Relaxed surfaces of LiVTi4O8 (C2/m)

Miller indices refer to the conventional cell with roughly a = 10.4 Å, b = 6.0 Å, c = 9.9 Å, beta = 106.4°. A slab's termination, or an adsorbate's site, needn't be the most stable one. Unless it was free, the lattice is the bulk crystal's, which may come from another functional.

A (111) slab with H added as an adsorbate (1 H, 8 Li, 64 O, 32 Ti and 8 V atoms, net moment 7 μB), relaxed in r2SCAN+U with the first 28 atoms held:
113
Lattice="11.7193 0 0 -0.8238 12.0646 0 0 0 21.6574" pbc="T T F"
O 0.051 2.469 5.976
O -0.399 8.576 5.982
O 5.616 5.561 6.072
O 5.203 11.609 6.084
Ti 4.653 0.935 6.289
O 5.843 2.486 6.29
Ti 10.263 3.752 6.34
Ti 4.287 6.98 6.296
O 5.442 8.549 6.288
O 8.704 11.309 6.327
Li 7.485 1.052 6.432
O 3.262 2.604 6.372
V 1.544 3.86 6.395
O -0.11 5.279 6.387
Li 7.248 6.756 6.366
O 2.875 8.62 6.369
V 1.168 9.88 6.411
O -0.435 11.267 6.413
Ti 10.914 0.836 6.459
O 9.247 2.142 6.507
O 3.129 5.242 6.513
O 8.902 5.389 6.51
Ti 10.492 6.894 6.49
O 8.867 8.217 6.537
Ti 9.888 9.831 6.488
O 2.724 11.276 6.513
Ti 4.749 3.982 6.598
Ti 4.362 10.027 6.591
O 4.545 1.014 8.284
Ti 8.549 5.164 8.339
O 4.116 6.976 8.293
Ti 8.145 11.21 8.342
Ti 2.942 2.291 8.402
O 4.407 3.932 8.437
O 10.143 3.903 8.366
Ti 2.574 8.375 8.403
O 4.073 9.841 8.447
O 9.835 9.861 8.362
O 10.493 0.635 8.475
O 7.725 0.804 8.529
O 1.64 3.96 8.491
O 7.37 6.72 8.529
O 10.088 6.673 8.511
O 1.283 9.991 8.51
Li 6.093 2.192 8.596
Ti 9.095 2.209 8.585
V -0.018 5.294 8.562
Ti 3.066 5.461 8.599
Ti 8.662 8.219 8.603
V -0.377 11.347 8.562
Ti 2.763 11.461 8.633
O 1.94 0.716 8.726
O 7.549 3.645 8.699
O 1.535 6.72 8.655
Li 5.573 8.412 8.668
O 7.173 9.628 8.732
O 8.648 5.291 10.419
O 3.014 2.423 10.461
O 2.874 5.263 10.485
O 2.555 8.432 10.472
O 8.222 11.337 10.458
Ti 7.423 0.591 10.612
V 10.553 0.729 10.635
Li 4.533 3.734 10.605
Ti 1.495 3.766 10.621
Ti 7 6.61 10.622
O 8.894 2.079 10.694
O 0.1 5.357 10.72
V 10.148 6.747 10.658
O 8.469 8.08 10.695
Ti 1.032 9.85 10.658
O 2.422 11.272 10.664
O -0.332 11.459 10.706
O 6.089 2.197 10.761
Ti 7.595 3.716 10.81
Ti 1.55 6.881 10.808
O 5.685 8.217 10.767
Li 3.984 9.845 10.805
Ti 7.192 9.763 10.818
Ti 1.998 0.844 10.86
O 0.353 2.21 10.879
O 6.007 5.024 10.937
O -0.072 8.211 10.897
O 5.599 11.072 10.932
Ti 5.853 2.026 12.621
Ti 5.409 8.085 12.624
O 7.468 0.795 12.702
O 1.741 3.859 12.734
Ti 11.34 5.26 12.738
O 7.003 6.786 12.706
O 0.892 10.014 12.704
O 10.639 0.722 12.79
V 9.076 2.176 12.796
O 7.315 3.43 12.818
O 10.166 6.751 12.813
V 8.597 8.177 12.809
Ti -0.76 11.189 12.763
O 1.625 0.698 12.862
Ti 0.39 2.163 12.885
H 2.647 3.546 12.937
Ti 5.833 5.078 12.934
O 1.118 6.702 12.858
Ti -0.076 8.296 12.913
O 4.313 9.539 12.92
O 6.879 9.458 12.854
Ti 5.461 11.113 12.926
Li 2.388 11.421 12.882
O 4.723 3.484 12.99
Li 2.775 5.814 13.134
O 4.977 0.461 13.165
O 10.711 3.527 13.219
O 4.522 6.528 13.212
O 10.128 9.518 13.276

A (111) slab with H added as an adsorbate (1 H, 8 Li, 64 O, 32 Ti and 8 V atoms, net moment 7 μB), relaxed in r2SCAN+U with the first 28 atoms held:
113
Lattice="11.7193 0 0 -0.8238 12.0646 0 0 0 21.6574" pbc="T T F"
O 0.051 2.469 5.976
O -0.399 8.576 5.982
O 5.616 5.561 6.072
O 5.203 11.609 6.084
Ti 4.653 0.935 6.289
O 5.843 2.486 6.29
Ti 10.263 3.752 6.34
Ti 4.287 6.98 6.296
O 5.442 8.549 6.288
O 8.704 11.309 6.327
Li 7.485 1.052 6.432
O 3.262 2.604 6.372
V 1.544 3.86 6.395
O -0.11 5.279 6.387
Li 7.248 6.756 6.366
O 2.875 8.62 6.369
V 1.168 9.88 6.411
O -0.435 11.267 6.413
Ti 10.914 0.836 6.459
O 9.247 2.142 6.507
O 3.129 5.242 6.513
O 8.902 5.389 6.51
Ti 10.492 6.894 6.49
O 8.867 8.217 6.537
Ti 9.888 9.831 6.488
O 2.724 11.276 6.513
Ti 4.749 3.982 6.598
Ti 4.362 10.027 6.591
O 4.543 0.993 8.288
Ti 8.56 5.169 8.333
O 4.154 7.022 8.292
Ti 8.137 11.212 8.329
Ti 2.952 2.296 8.408
O 10.147 3.907 8.369
Ti 2.555 8.325 8.402
O 9.834 9.861 8.363
O 10.483 0.63 8.487
O 7.725 0.804 8.508
O 4.477 3.822 8.452
O 1.666 3.958 8.498
O 7.366 6.734 8.52
O 10.083 6.671 8.519
Li 5.608 8.371 8.535
O 4.075 9.856 8.451
O 1.269 9.993 8.513
Ti 9.085 2.215 8.574
Li 6.015 2.301 8.566
V 0.007 5.31 8.569
Ti 3.164 5.432 8.596
Ti 8.661 8.221 8.601
V -0.386 11.351 8.566
Ti 2.756 11.463 8.617
O 7.556 3.651 8.693
O 7.167 9.627 8.726
O 1.932 0.712 8.779
O 1.526 6.744 8.763
O 8.624 5.31 10.419
O 2.98 2.427 10.489
O 2.569 8.457 10.486
O 8.194 11.346 10.45
Ti 7.377 0.606 10.561
V 10.508 0.716 10.649
Li 4.521 3.755 10.606
Ti 1.485 3.85 10.598
Ti 6.964 6.619 10.603
Li 4.111 9.756 10.586
Ti 1.074 9.883 10.608
O 8.852 2.071 10.684
O 6.046 2.211 10.733
O 2.815 5.247 10.673
O 0.05 5.403 10.733
V 10.109 6.75 10.663
O 8.443 8.097 10.696
O 2.403 11.282 10.692
O -0.367 11.436 10.729
O 0.297 2.197 10.847
Ti 7.564 3.728 10.791
O 5.641 8.239 10.76
Ti 7.17 9.77 10.802
Ti 1.996 0.868 10.888
O 6.023 5.04 10.932
Ti 1.587 6.895 10.879
O -0.111 8.233 10.853
O 5.58 11.076 10.912
Ti 5.769 2.073 12.58
Ti 5.362 8.102 12.598
O 7.382 0.803 12.683
Ti 0.267 2.243 12.718
O 1.303 3.832 12.679
O 6.973 6.804 12.688
Ti -0.142 8.276 12.723
O 0.881 9.872 12.689
Ti 10.943 11.23 12.744
O 10.574 0.783 12.803
V 8.967 2.181 12.79
O 7.256 3.442 12.779
Li 3.058 4.928 12.778
Ti -0.35 5.199 12.75
O 10.169 6.812 12.813
V 8.554 8.183 12.805
O 6.832 9.448 12.838
Li 2.63 11.025 12.77
O 1.431 0.726 12.875
O 4.69 3.629 12.861
O 1.023 6.764 12.874
O 4.267 9.579 12.911
Ti 5.451 11.156 12.902
Ti 5.849 5.143 13.029
O 4.91 0.498 13.084
O 4.51 6.442 13.07
O 10.545 3.496 13.184
O 10.12 9.523 13.179
H 6.325 5.079 14.691

A (111) slab with H added as an adsorbate (1 H, 8 Li, 64 O, 32 Ti and 8 V atoms, net moment 7 μB), relaxed in r2SCAN+U with the first 28 atoms held:
113
Lattice="11.7193 0 0 -0.8238 12.0646 0 0 0 21.6574" pbc="T T F"
O 0.051 2.469 5.976
O -0.399 8.576 5.982
O 5.616 5.561 6.072
O 5.203 11.609 6.084
Ti 4.653 0.935 6.289
O 5.843 2.486 6.29
Ti 10.263 3.752 6.34
Ti 4.287 6.98 6.296
O 5.442 8.549 6.288
O 8.704 11.309 6.327
Li 7.485 1.052 6.432
O 3.262 2.604 6.372
V 1.544 3.86 6.395
O -0.11 5.279 6.387
Li 7.248 6.756 6.366
O 2.875 8.62 6.369
V 1.168 9.88 6.411
O -0.435 11.267 6.413
Ti 10.914 0.836 6.459
O 9.247 2.142 6.507
O 3.129 5.242 6.513
O 8.902 5.389 6.51
Ti 10.492 6.894 6.49
O 8.867 8.217 6.537
Ti 9.888 9.831 6.488
O 2.724 11.276 6.513
Ti 4.749 3.982 6.598
Ti 4.362 10.027 6.591
O 4.542 0.986 8.285
Ti 8.569 5.175 8.329
O 4.154 7.022 8.296
Ti 8.129 11.222 8.322
Ti 2.953 2.287 8.398
O 4.48 3.822 8.448
O 10.153 3.91 8.366
Ti 2.555 8.332 8.409
O 9.829 9.863 8.364
O 10.475 0.63 8.488
O 7.716 0.818 8.51
Li 6.038 2.28 8.545
O 1.667 3.955 8.499
O 7.375 6.734 8.529
O 10.093 6.68 8.509
Li 5.595 8.384 8.549
O 4.077 9.852 8.454
O 1.265 9.985 8.521
Ti 9.087 2.221 8.576
V 0.015 5.312 8.566
Ti 3.167 5.434 8.605
Ti 8.663 8.23 8.595
V -0.389 11.344 8.566
Ti 2.746 11.452 8.63
O 7.56 3.662 8.688
O 7.159 9.632 8.71
O 1.926 0.707 8.769
O 1.531 6.745 8.775
O 8.636 5.309 10.435
O 8.172 11.359 10.449
O 2.996 2.408 10.477
Li 4.55 3.729 10.54
O 2.561 8.453 10.502
Ti 7.369 0.626 10.57
V 10.506 0.712 10.647
Ti 1.512 3.825 10.589
Ti 6.988 6.648 10.609
V 10.121 6.759 10.637
Li 4.078 9.77 10.593
O 8.86 2.085 10.687
O 6.062 2.246 10.745
O 2.825 5.229 10.684
O 0.049 5.38 10.726
O 8.45 8.119 10.684
Ti 1.024 9.841 10.654
O 2.39 11.275 10.687
O -0.367 11.443 10.729
O 0.308 2.179 10.835
Ti 7.577 3.737 10.787
O 5.655 8.256 10.768
Ti 7.142 9.787 10.779
Ti 2.006 0.846 10.871
O 6.005 5.063 10.921
Ti 1.578 6.898 10.89
O 5.558 11.101 10.898
O -0.097 8.205 10.969
Ti 5.784 2.067 12.602
Ti 5.359 8.104 12.619
O 7.4 0.833 12.679
Ti 0.291 2.188 12.707
O 1.392 3.756 12.694
Li 3.134 4.901 12.748
Ti -0.146 5.086 12.721
O 7.034 6.879 12.703
O 0.93 9.98 12.723
O 10.592 0.785 12.807
V 8.998 2.194 12.789
O 7.295 3.481 12.825
O 9.985 6.66 12.808
V 8.524 8.374 12.768
O 6.828 9.545 12.843
Li 2.578 11.118 12.784
Ti -0.748 11.223 12.754
O 1.473 0.724 12.877
Ti 5.897 5.117 12.921
O 1.003 6.659 12.939
O 4.269 9.569 12.937
Ti 5.436 11.152 12.892
O 4.712 3.567 12.957
Ti -0.043 8.32 12.964
O 4.922 0.492 13.104
H 9.242 6.132 13.133
O 4.546 6.499 13.133
O 10.587 3.496 13.211
O 10.14 9.559 13.267

A (111) slab with H added as an adsorbate (1 H, 8 Li, 64 O, 32 Ti and 8 V atoms, net moment 7 μB), relaxed in r2SCAN+U with the first 28 atoms held:
113
Lattice="11.7193 0 0 -0.8238 12.0646 0 0 0 21.6574" pbc="T T F"
O 0.051 2.469 5.976
O -0.399 8.576 5.982
O 5.616 5.561 6.072
O 5.203 11.609 6.084
Ti 4.653 0.935 6.289
O 5.843 2.486 6.29
Ti 10.263 3.752 6.34
Ti 4.287 6.98 6.296
O 5.442 8.549 6.288
O 8.704 11.309 6.327
Li 7.485 1.052 6.432
O 3.262 2.604 6.372
V 1.544 3.86 6.395
O -0.11 5.279 6.387
Li 7.248 6.756 6.366
O 2.875 8.62 6.369
V 1.168 9.88 6.411
O -0.435 11.267 6.413
Ti 10.914 0.836 6.459
O 9.247 2.142 6.507
O 3.129 5.242 6.513
O 8.902 5.389 6.51
Ti 10.492 6.894 6.49
O 8.867 8.217 6.537
Ti 9.888 9.831 6.488
O 2.724 11.276 6.513
Ti 4.749 3.982 6.598
Ti 4.362 10.027 6.591
O 4.542 0.984 8.287
Ti 8.572 5.175 8.33
O 4.152 7.023 8.295
Ti 8.132 11.219 8.323
Ti 2.955 2.286 8.403
O 10.152 3.91 8.368
Ti 2.552 8.329 8.41
O 9.83 9.865 8.363
O 10.479 0.633 8.487
O 7.722 0.815 8.507
Li 6.027 2.28 8.549
O 4.484 3.819 8.452
O 1.67 3.953 8.499
O 7.377 6.735 8.534
O 10.095 6.677 8.508
O 4.068 9.85 8.456
O 1.259 9.984 8.52
Ti 9.086 2.219 8.573
V 0.017 5.308 8.564
Ti 3.17 5.435 8.604
Ti 8.663 8.23 8.593
Li 5.587 8.38 8.563
V -0.387 11.347 8.568
Ti 2.745 11.45 8.628
O 7.559 3.664 8.689
O 7.159 9.634 8.711
O 1.928 0.708 8.772
O 1.528 6.743 8.775
O 8.635 5.306 10.444
O 8.181 11.356 10.447
O 2.998 2.409 10.485
O 2.555 8.454 10.505
Ti 7.376 0.625 10.568
V 10.507 0.715 10.646
Li 4.555 3.726 10.554
Ti 1.515 3.829 10.59
Ti 6.997 6.652 10.61
V 10.12 6.755 10.638
Ti 1.014 9.836 10.649
Li 4.068 9.776 10.605
O 8.863 2.084 10.684
O 6.07 2.244 10.743
O 2.83 5.228 10.685
O 0.045 5.375 10.726
O 8.459 8.121 10.687
O 2.39 11.273 10.676
O -0.369 11.447 10.73
O 0.304 2.189 10.84
Ti 7.579 3.737 10.784
O 5.663 8.251 10.763
Ti 7.144 9.788 10.779
Ti 2.007 0.847 10.878
O 6.011 5.067 10.925
Ti 1.575 6.897 10.89
O 5.561 11.098 10.894
O -0.106 8.205 10.971
Ti 5.782 2.062 12.602
Ti 5.358 8.103 12.616
O 7.405 0.836 12.679
Ti 0.287 2.197 12.707
O 1.39 3.761 12.694
Li 3.13 4.901 12.738
Ti -0.156 5.089 12.722
O 7.049 6.87 12.708
O 0.931 9.99 12.718
Li 2.626 11.013 12.737
O 10.586 0.786 12.808
V 8.997 2.2 12.787
O 7.29 3.482 12.825
O 9.973 6.652 12.812
V 8.535 8.373 12.772
O 6.831 9.55 12.85
Ti -0.75 11.232 12.755
O 1.46 0.735 12.882
Ti 5.909 5.112 12.918
O 0.998 6.662 12.94
O 4.266 9.571 12.909
Ti 5.459 11.155 12.887
O 4.716 3.561 12.953
Ti -0.041 8.325 12.964
O 4.93 0.483 13.095
H 9.206 6.126 13.095
O 4.552 6.508 13.128
O 10.585 3.5 13.226
O 10.147 9.562 13.274

A (111) slab with H added as an adsorbate (1 H, 8 Li, 64 O, 32 Ti and 8 V atoms, net moment 9 μB), relaxed in r2SCAN+U with the first 28 atoms held:
113
Lattice="11.7193 0 0 -0.8238 12.0646 0 0 0 21.6574" pbc="T T F"
O 0.051 2.469 5.976
O -0.399 8.576 5.982
O 5.616 5.561 6.072
O 5.203 11.609 6.084
Ti 4.653 0.935 6.289
O 5.843 2.486 6.29
Ti 10.263 3.752 6.34
Ti 4.287 6.98 6.296
O 5.442 8.549 6.288
O 8.704 11.309 6.327
Li 7.485 1.052 6.432
O 3.262 2.604 6.372
V 1.544 3.86 6.395
O -0.11 5.279 6.387
Li 7.248 6.756 6.366
O 2.875 8.62 6.369
V 1.168 9.88 6.411
O -0.435 11.267 6.413
Ti 10.914 0.836 6.459
O 9.247 2.142 6.507
O 3.129 5.242 6.513
O 8.902 5.389 6.51
Ti 10.492 6.894 6.49
O 8.867 8.217 6.537
Ti 9.888 9.831 6.488
O 2.724 11.276 6.513
Ti 4.749 3.982 6.598
Ti 4.362 10.027 6.591
O 4.539 0.98 8.286
Ti 8.571 5.188 8.324
O 4.152 7.019 8.293
Ti 8.128 11.234 8.317
Ti 2.957 2.286 8.399
O 10.151 3.924 8.367
Ti 2.553 8.321 8.405
O 9.832 9.871 8.36
O 10.481 0.638 8.484
O 7.72 0.838 8.488
Li 6.037 2.295 8.535
O 4.478 3.799 8.456
O 1.675 3.944 8.502
O 7.373 6.746 8.519
O 10.1 6.68 8.508
Li 5.625 8.355 8.507
O 4.07 9.849 8.453
O 1.267 9.991 8.529
Ti 9.092 2.229 8.586
V 0.024 5.304 8.562
Ti 3.173 5.422 8.619
Ti 8.665 8.234 8.599
V -0.393 11.346 8.557
Ti 2.739 11.451 8.623
O 7.568 3.68 8.682
O 7.166 9.651 8.698
O 1.911 0.719 8.783
O 1.534 6.739 8.774
O 3.021 2.354 10.506
O 8.603 5.355 10.458
O 2.556 8.459 10.505
O 8.159 11.404 10.464
Ti 7.454 0.689 10.565
V 10.555 0.746 10.638
Li 4.557 3.629 10.568
Ti 1.493 3.789 10.613
Ti 7.069 6.728 10.639
V 10.142 6.762 10.63
Li 4.136 9.623 10.586
O 6.209 2.214 10.715
O 8.957 2.164 10.708
O 2.822 5.21 10.673
O 0.056 5.369 10.721
O 5.808 8.21 10.749
O 8.564 8.208 10.682
Ti 1.006 9.817 10.653
O 2.352 11.344 10.687
O -0.356 11.428 10.697
O 0.423 2.113 10.841
Ti 7.571 3.719 10.783
Ti 7.149 9.771 10.767
Ti 2.031 0.822 10.892
O 5.956 5.034 10.872
Ti 1.583 6.876 10.892
O 5.519 11.057 10.854
O -0.093 8.198 10.956
O 7.472 0.731 12.643
O 1.639 0.671 12.702
Ti 5.759 2.024 12.745
O 1.406 3.815 12.712
Ti -0.167 5.099 12.726
Ti 5.959 5.084 12.72
O 7.1 6.753 12.713
O 0.913 9.981 12.717
Ti 5.511 11.132 12.702
Ti -0.74 11.222 12.726
O 10.653 0.776 12.825
V 9.017 2.227 12.817
O 7.355 3.619 12.828
Li 3.157 4.885 12.772
O 9.966 6.688 12.804
Ti 5.312 8.068 12.768
V 8.506 8.373 12.759
O 6.889 9.677 12.832
Li 2.643 11.024 12.833
Ti 0.316 2.243 12.872
O 4.737 3.632 12.897
O 0.995 6.688 12.937
O 4.284 9.665 12.885
Ti -0.071 8.318 12.956
H 9.229 6.129 13.099
O 4.597 6.345 13.148
O 4.996 0.322 13.159
O 10.544 3.583 13.272
O 10.125 9.554 13.25

A (111) slab with H added as an adsorbate (1 H, 8 Li, 64 O, 32 Ti and 8 V atoms, net moment 5 μB), relaxed in r2SCAN+U with the first 28 atoms held:
113
Lattice="11.7193 0 0 -0.8238 12.0646 0 0 0 21.6574" pbc="T T F"
O 0.051 2.469 5.976
O -0.399 8.576 5.982
O 5.616 5.561 6.072
O 5.203 11.609 6.084
Ti 4.653 0.935 6.289
O 5.843 2.486 6.29
Ti 10.263 3.752 6.34
Ti 4.287 6.98 6.296
O 5.442 8.549 6.288
O 8.704 11.309 6.327
Li 7.485 1.052 6.432
O 3.262 2.604 6.372
V 1.544 3.86 6.395
O -0.11 5.279 6.387
Li 7.248 6.756 6.366
O 2.875 8.62 6.369
V 1.168 9.88 6.411
O -0.435 11.267 6.413
Ti 10.914 0.836 6.459
O 9.247 2.142 6.507
O 3.129 5.242 6.513
O 8.902 5.389 6.51
Ti 10.492 6.894 6.49
O 8.867 8.217 6.537
Ti 9.888 9.831 6.488
O 2.724 11.276 6.513
Ti 4.749 3.982 6.598
Ti 4.362 10.027 6.591
O 4.539 0.995 8.288
Ti 8.572 5.166 8.338
O 4.159 7.026 8.292
Ti 8.128 11.204 8.328
Ti 2.954 2.304 8.394
O 10.151 3.902 8.369
Ti 2.561 8.332 8.395
O 9.83 9.86 8.363
O 10.479 0.624 8.49
O 7.722 0.802 8.512
O 4.474 3.817 8.452
O 1.665 3.96 8.498
O 7.378 6.723 8.54
O 10.089 6.675 8.52
O 4.072 9.859 8.454
O 1.263 9.994 8.528
Ti 9.081 2.209 8.575
Li 6.007 2.305 8.589
V 0.01 5.311 8.562
Ti 3.172 5.435 8.591
Ti 8.666 8.218 8.604
Li 5.601 8.373 8.564
V -0.394 11.339 8.564
Ti 2.748 11.465 8.618
O 1.913 0.721 8.731
O 7.56 3.654 8.704
O 1.532 6.749 8.723
O 7.166 9.619 8.73
O 8.645 5.298 10.44
O 8.189 11.338 10.445
O 2.959 2.418 10.483
O 2.582 8.461 10.486
Ti 7.371 0.583 10.568
V 10.504 0.696 10.648
Ti 1.499 3.864 10.602
Ti 6.994 6.62 10.619
Ti 1.086 9.845 10.631
Li 4.106 9.757 10.598
O 8.858 2.053 10.689
Li 4.482 3.756 10.661
O 2.822 5.247 10.669
O 0.05 5.392 10.712
V 10.14 6.77 10.671
O 8.46 8.097 10.707
O 2.372 11.338 10.675
O -0.372 11.406 10.744
Ti 1.94 0.874 10.802
O 0.269 2.202 10.836
O 6.07 2.213 10.755
Ti 7.591 3.72 10.802
Ti 1.563 6.897 10.831
O 5.66 8.223 10.775
Ti 7.168 9.76 10.816
O 6.014 5.034 10.939
O -0.07 8.248 10.876
O 5.567 11.059 10.931
Ti 5.819 2.06 12.613
Ti 5.395 8.074 12.628
O 7.406 0.748 12.687
Ti 0.279 2.238 12.709
O 1.268 3.828 12.682
Ti 11.333 5.134 12.733
O 7.006 6.813 12.72
O 10.603 0.734 12.813
V 8.982 2.119 12.79
O 7.301 3.413 12.83
Li 2.826 5.443 12.846
O 1.119 6.668 12.849
O 10.147 6.681 12.838
V 8.6 8.177 12.807
O 6.879 9.452 12.838
O 1.175 9.872 12.78
Ti -0.76 11.25 12.756
Li 2.434 11.799 12.822
O 1.503 0.716 12.851
Ti 5.844 5.087 12.936
Ti -0.138 8.148 12.864
Ti 5.417 11.121 12.926
O 4.73 3.518 12.953
O 4.29 9.534 13.001
H 2.061 9.594 13.075
O 4.934 0.507 13.184
O 10.55 3.41 13.235
O 4.513 6.506 13.157
O 10.217 9.55 13.195

A (111) slab (8 Li, 64 O, 32 Ti and 8 V atoms, net moment 8 μB), relaxed in r2SCAN+U with the first 28 atoms held:
112
Lattice="11.7193 0 0 -0.8238 12.0646 0 0 0 21.6574" pbc="T T F"
O 0.051 2.469 5.976
O -0.399 8.576 5.982
O 5.616 5.561 6.072
O 5.203 11.609 6.084
Ti 4.653 0.935 6.289
O 5.843 2.486 6.29
Ti 10.263 3.752 6.34
Ti 4.287 6.98 6.296
O 5.442 8.549 6.288
O 8.704 11.309 6.327
Li 7.485 1.052 6.432
O 3.262 2.604 6.372
V 1.544 3.86 6.395
O -0.11 5.279 6.387
Li 7.248 6.756 6.366
O 2.875 8.62 6.369
V 1.168 9.88 6.411
O -0.435 11.267 6.413
Ti 10.914 0.836 6.459
O 9.247 2.142 6.507
O 3.129 5.242 6.513
O 8.902 5.389 6.51
Ti 10.492 6.894 6.49
O 8.867 8.217 6.537
Ti 9.888 9.831 6.488
O 2.724 11.276 6.513
Ti 4.749 3.982 6.598
Ti 4.362 10.027 6.591
O 4.54 0.989 8.287
Ti 8.563 5.183 8.326
O 4.154 7.019 8.29
Ti 8.128 11.226 8.32
Ti 2.952 2.294 8.404
O 10.148 3.921 8.367
Ti 2.557 8.319 8.397
O 9.835 9.868 8.359
O 10.483 0.636 8.486
O 7.722 0.829 8.483
Li 6.038 2.297 8.545
O 4.473 3.798 8.457
O 1.674 3.95 8.501
O 7.368 6.743 8.511
O 10.089 6.672 8.52
Li 5.649 8.336 8.494
O 4.072 9.851 8.45
O 1.277 10 8.519
Ti 9.089 2.223 8.587
V 0.017 5.307 8.567
Ti 3.173 5.42 8.615
Ti 8.662 8.228 8.603
V -0.394 11.349 8.556
Ti 2.754 11.462 8.615
O 7.565 3.673 8.684
O 7.171 9.643 8.7
O 1.914 0.721 8.794
O 1.536 6.738 8.766
O 2.998 2.37 10.517
O 8.596 5.353 10.453
O 2.568 8.463 10.488
O 8.162 11.394 10.462
Ti 7.447 0.673 10.562
V 10.548 0.743 10.644
Li 4.546 3.62 10.59
Ti 1.464 3.818 10.62
Ti 7.055 6.711 10.64
Li 4.196 9.568 10.558
Ti 1.07 9.873 10.609
O 6.201 2.195 10.705
O 8.948 2.153 10.706
O 2.814 5.229 10.667
O 0.057 5.402 10.729
V 10.13 6.764 10.658
O 5.802 8.198 10.737
O 8.557 8.195 10.684
O -0.361 11.421 10.698
O 2.352 11.365 10.693
O 0.41 2.126 10.84
Ti 7.564 3.708 10.789
O -0.095 8.235 10.843
Ti 7.161 9.754 10.785
Ti 2.003 0.85 10.905
O 5.944 5.015 10.867
Ti 1.597 6.877 10.884
O 5.526 11.032 10.857
O 7.464 0.703 12.64
O 1.59 0.665 12.711
Ti 5.734 2 12.735
O 1.302 3.897 12.688
Ti 5.932 5.062 12.717
Ti 11.353 5.216 12.75
O 7.045 6.722 12.701
Ti -0.164 8.282 12.716
O 0.876 9.869 12.68
Ti 5.524 11.1 12.706
Ti 10.949 11.234 12.713
O 10.632 0.794 12.827
V 8.977 2.213 12.815
O 7.306 3.577 12.824
Li 3.116 4.887 12.789
O 10.142 6.866 12.799
Ti 5.298 8.037 12.765
V 8.522 8.236 12.777
O 6.887 9.618 12.831
Li 2.692 10.968 12.835
Ti 0.273 2.302 12.869
O 4.699 3.604 12.873
O 1.001 6.794 12.888
O 4.277 9.642 12.88
O 4.562 6.316 13.145
O 4.993 0.288 13.156
O 10.483 3.597 13.231
O 10.104 9.55 13.164
